Relaxed structures: P63/mmc Mg(10-10) on I4/mmm Ba4As2O(001)

5 cells of Mg(10-10) on 3 of Ba4As2O(001), with [0001] along [010]; the film is strained by −1.9% and −1.9% in the plane and +1.2% along its normal. The learned potential PET-MAD placed the film on the substrate, for up to three pairs of terminations. DFT then relaxed up to 6 Å on each side of the interface, with the rest of the substrate held and the rest of the film rigid, and the same atoms of each slab alone.

The interface (As18Ba36Mg50O9), relaxed in r2SCAN+rVV10:
113
Lattice="5.1361 0 0 0 15.4082 0 0 0 51.2" pbc="T T F"
Ba 0.001 0.014 6.734
Ba 0.001 5.15 6.734
Ba 0.001 10.286 6.734
As 2.565 2.566 7.466
As 2.565 7.702 7.466
As 2.565 12.838 7.466
O 0.003 0.004 9.298
O 0.003 5.14 9.298
O 0.003 10.276 9.298
Ba 2.565 0.003 9.71
Ba 5.133 2.574 9.713
Ba 2.565 5.139 9.71
Ba 5.133 7.71 9.713
Ba 2.565 10.275 9.71
Ba 5.133 12.846 9.713
As 2.568 2.568 12.204
As 2.568 7.704 12.204
As 2.568 12.84 12.204
Ba 0 0 12.882
Ba 0 5.136 12.882
Ba 0 10.272 12.882
Ba 2.568 2.568 15.464
Ba 2.568 7.704 15.464
Ba 2.568 12.84 15.464
As 0 0 16.142
As 0 5.136 16.142
As 0 10.272 16.142
Ba 2.568 0 18.484
Ba 0 2.568 18.484
O 2.568 2.568 18.484
Ba 2.568 5.136 18.484
Ba 0 7.704 18.484
O 2.568 7.704 18.484
Ba 2.568 10.272 18.484
Ba 0 12.84 18.484
O 2.568 12.84 18.484
As 0 0 20.825
As 0 5.136 20.825
As 0 10.272 20.825
Ba 2.568 2.568 21.503
Ba 2.568 7.704 21.503
Ba 2.568 12.84 21.503
Ba 0 0 24.085
Ba 0 5.136 24.085
Ba 0 10.272 24.085
As 2.568 2.568 24.763
As 2.568 7.704 24.763
As 2.568 12.84 24.763
O 0.001 5.136 26.878
Ba 5.135 2.582 27.038
Ba 0 7.689 27.039
O 0.001 10.282 27.039
O 0.001 15.398 27.037
Ba 2.568 5.136 27.106
Ba 2.568 10.277 27.064
Ba 2.568 15.403 27.067
Ba 5.135 12.84 27.187
As 2.569 2.571 29.375
As 2.569 7.7 29.377
As 2.569 12.84 29.671
Ba 0.002 0.117 30.026
Ba 0.001 10.15 30.023
Ba 0 5.134 30.147
Mg 2.57 2.146 32.062
Mg 2.57 8.135 32.063
Mg 2.57 11.356 32.307
Mg 2.57 14.339 32.319
Mg 2.569 5.141 32.818
Mg 0.002 12.845 33.363
Mg 0.002 0.501 33.495
Mg 0.001 3.535 33.488
Mg 0.001 6.748 33.487
Mg 0.001 9.783 33.493
Mg 2.569 12.844 35.178
Mg 2.569 0.514 35.27
Mg 2.569 9.767 35.267
Mg 2.569 3.538 35.351
Mg 2.569 6.744 35.35
Mg 0.001 5.141 36.234
Mg 0.001 2.029 36.29
Mg 0.001 8.253 36.289
Mg 0.001 11.325 36.257
Mg 0.001 14.364 36.257
Mg 2.569 2.059 38.118
Mg 2.569 5.141 38.118
Mg 2.569 8.223 38.118
Mg 2.569 11.304 38.118
Mg 2.569 14.386 38.118
Mg 0.001 0.518 39.061
Mg 0.001 3.599 39.061
Mg 0.001 6.681 39.061
Mg 0.001 9.763 39.061
Mg 0.001 12.844 39.061
Mg 2.572 0.518 40.894
Mg 2.572 3.6 40.894
Mg 2.572 6.681 40.894
Mg 2.572 9.763 40.894
Mg 2.572 12.845 40.894
Mg 0.003 2.059 41.807
Mg 0.003 5.141 41.807
Mg 0.003 8.222 41.807
Mg 0.003 11.304 41.807
Mg 0.003 14.386 41.807
Mg 2.574 2.054 43.697
Mg 2.574 5.136 43.697
Mg 2.574 8.217 43.697
Mg 2.574 11.299 43.697
Mg 2.574 14.38 43.697
Mg 0.006 0.514 44.536
Mg 0.006 3.596 44.536
Mg 0.006 6.678 44.536
Mg 0.006 9.759 44.536
Mg 0.006 12.841 44.536

The strained slab of P63/mmc Mg(10-10) alone (Mg50), relaxed in r2SCAN+rVV10:
50
Lattice="5.1361 0 0 0 15.4082 0 0 0 25.6" pbc="T T F"
Mg 2.568 2.056 6.735
Mg 2.568 5.138 6.736
Mg 2.568 8.22 6.735
Mg 2.568 11.301 6.735
Mg 2.568 14.383 6.735
Mg 0 0.515 7.576
Mg 0 3.597 7.576
Mg 0 6.679 7.576
Mg 0 9.76 7.576
Mg 0 12.842 7.576
Mg 2.567 0.516 9.518
Mg 2.567 3.597 9.518
Mg 2.567 6.679 9.518
Mg 2.567 9.761 9.518
Mg 2.567 12.842 9.518
Mg 5.134 2.056 10.439
Mg 5.134 5.138 10.438
Mg 5.134 8.22 10.439
Mg 5.134 11.301 10.439
Mg 5.134 14.383 10.439
Mg 2.565 2.057 12.326
Mg 2.565 5.139 12.326
Mg 2.565 8.22 12.326
Mg 2.565 11.302 12.326
Mg 2.565 14.384 12.326
Mg 5.133 0.515 13.27
Mg 5.133 3.597 13.27
Mg 5.133 6.679 13.27
Mg 5.133 9.76 13.27
Mg 5.133 12.842 13.27
Mg 2.568 0.515 15.103
Mg 2.568 3.597 15.103
Mg 2.568 6.679 15.103
Mg 2.568 9.76 15.103
Mg 2.568 12.842 15.103
Mg 0 2.057 16.016
Mg 0 5.138 16.016
Mg 0 8.22 16.016
Mg 0 11.301 16.016
Mg 0 14.383 16.016
Mg 2.57 2.051 17.906
Mg 2.57 5.133 17.906
Mg 2.57 8.215 17.906
Mg 2.57 11.296 17.906
Mg 2.57 14.378 17.906
Mg 0.002 0.512 18.745
Mg 0.002 3.593 18.745
Mg 0.002 6.675 18.745
Mg 0.002 9.757 18.745
Mg 0.002 12.838 18.745
